Relaxed surfaces of Tb2MoSi2 (C2/m)

Miller indices refer to the conventional cell with roughly a = 10.6 Å, b = 4.2 Å, c = 10.3 Å, beta = 118.5°. A slab's termination, or an adsorbate's site, needn't be the most stable one. Unless it was free, the lattice is the bulk crystal's, which may come from another functional.

A (20-1) slab (6 Mo, 12 Si and 12 Tb atoms), relaxed in r2SCAN:
30
Lattice="3.9971 0 0 1.9985 8.9963 0 0 0 30.8482" pbc="T T F"
Tb 1.999 5.247 7.8
Si 3.997 3.118 8.012
Tb 3.997 0.155 8.249
Si 3.997 6.998 9.001
Mo 1.999 2.432 9.318
Mo 3.997 4.653 10.078
Si 1.999 0.059 10.371
Tb 1.999 6.911 11.17
Si 1.999 3.876 11.406
Tb 3.997 1.705 11.676
Tb 3.997 4.905 13.418
Si 1.999 2.725 13.69
Tb 3.997 8.701 13.956
Si 1.999 6.536 14.738
Mo 3.997 2.007 15.03
Mo 1.999 4.126 15.818
Si 1.999 8.593 16.11
Tb 3.997 6.428 16.892
Si 3.997 3.408 17.158
Tb 1.999 1.228 17.43
Tb 1.999 4.428 19.172
Si 3.997 2.256 19.442
Tb 1.999 8.218 19.678
Si 3.997 6.073 20.478
Mo 1.999 1.48 20.771
Mo 3.997 3.701 21.53
Si 3.997 8.131 21.847
Tb 1.999 5.977 22.6
Si 1.999 3.015 22.836
Tb 3.997 0.885 23.048
